Relaxed structures: R-3c Al2O3(11-23) on F-43m BN(100)

1 cell of Al2O3(11-23) on 6 of BN(100), with [01-1-1] along [01-1]; the film is strained by +1.0% and −4.5% in the plane and +1.3% along its normal. The learned potential PET-MAD placed the film on the substrate, for up to three pairs of terminations. DFT then relaxed up to 6 Å on each side of the interface, with the rest of the substrate held and the rest of the film rigid, and the same atoms of each slab alone.

The strained slab of R-3c Al2O3(11-23) alone (32 Al and 48 O atoms), relaxed in r2SCAN+rVV10:
80
Lattice="0 5.1061 0 -7.6592 -2.5531 0 0 0 28.8" pbc="T T F"
Al -5.538 -0.003 6.679
O -5.324 1.674 6.664
O -0.365 0.105 6.884
O -2.733 0.829 6.868
Al -1.133 1.728 7.031
O -2.147 3.183 6.984
O -7.193 0.024 7.104
O -4.518 -1.167 7.245
Al -3.7 2.291 7.214
Al -1.854 -0.446 7.921
Al -6.83 1.856 7.863
O -1.198 1.381 8.867
O -6.232 -1.992 9.043
Al -4.615 -1.029 9.086
O -3.839 2.309 9.058
O -5.702 0.491 9.161
O -0.429 3.845 9.187
Al -7.292 -0.473 9.316
O -3.024 -0.283 9.39
Al -2.548 1.452 10.049
Al -5.243 1.898 10.296
O -4.753 -1.421 10.952
O -7.356 -0.411 11.132
O -2.082 2.892 11.123
Al -0.527 3.95 11.058
O -1.589 0.318 11.349
Al -3.161 -0.721 11.376
O -3.965 1.086 11.355
O -6.58 2.079 11.534
Al -6.104 -1.274 12.165
Al -1.105 1.739 12.419
O -0.629 3.491 13.051
O -3.244 -0.621 13.23
O -5.62 0.147 13.235
Al -4.048 1.185 13.209
O -7.498 -1.657 13.463
Al -6.694 1.643 13.484
O -5.122 2.681 13.457
O -2.454 1.89 13.642
Al -1.978 3.642 14.274
Al -4.638 -1.004 14.527
O -4.162 0.749 15.16
Al -7.581 -1.557 15.318
O -1.494 -0.043 15.343
O -6.777 1.743 15.338
Al -2.568 1.453 15.592
O -0.996 2.492 15.565
O -3.372 3.26 15.572
O -5.987 -0.853 15.75
Al -5.511 0.9 16.382
Al -0.512 3.913 16.635
O -0.036 0.559 17.268
O -2.651 1.553 17.446
Al -3.455 3.359 17.426
O -5.027 2.321 17.451
Al -6.101 -1.29 17.7
O -4.529 -0.251 17.674
O -6.905 0.517 17.68
O -1.861 4.06 17.845
Al -1.375 0.742 18.507
Al -4.069 1.19 18.751
O -3.586 2.922 19.406
Al -6.977 0.558 19.49
O -6.185 -1.199 19.602
O -0.914 2.152 19.633
O -2.776 0.328 19.738
Al -1.995 3.67 19.71
O -0.381 4.634 19.756
O -5.412 1.263 19.934
Al -7.438 -1.766 20.93
Al -4.755 3.092 20.874
Al -2.911 0.357 21.582
O -2.091 3.813 21.553
O -7.074 0.069 21.699
O -4.463 -0.539 21.817
Al -5.478 0.917 21.768
O -3.878 1.815 21.928
O -6.245 2.542 21.915
O -1.288 0.971 22.132
Al -1.07 2.649 22.126
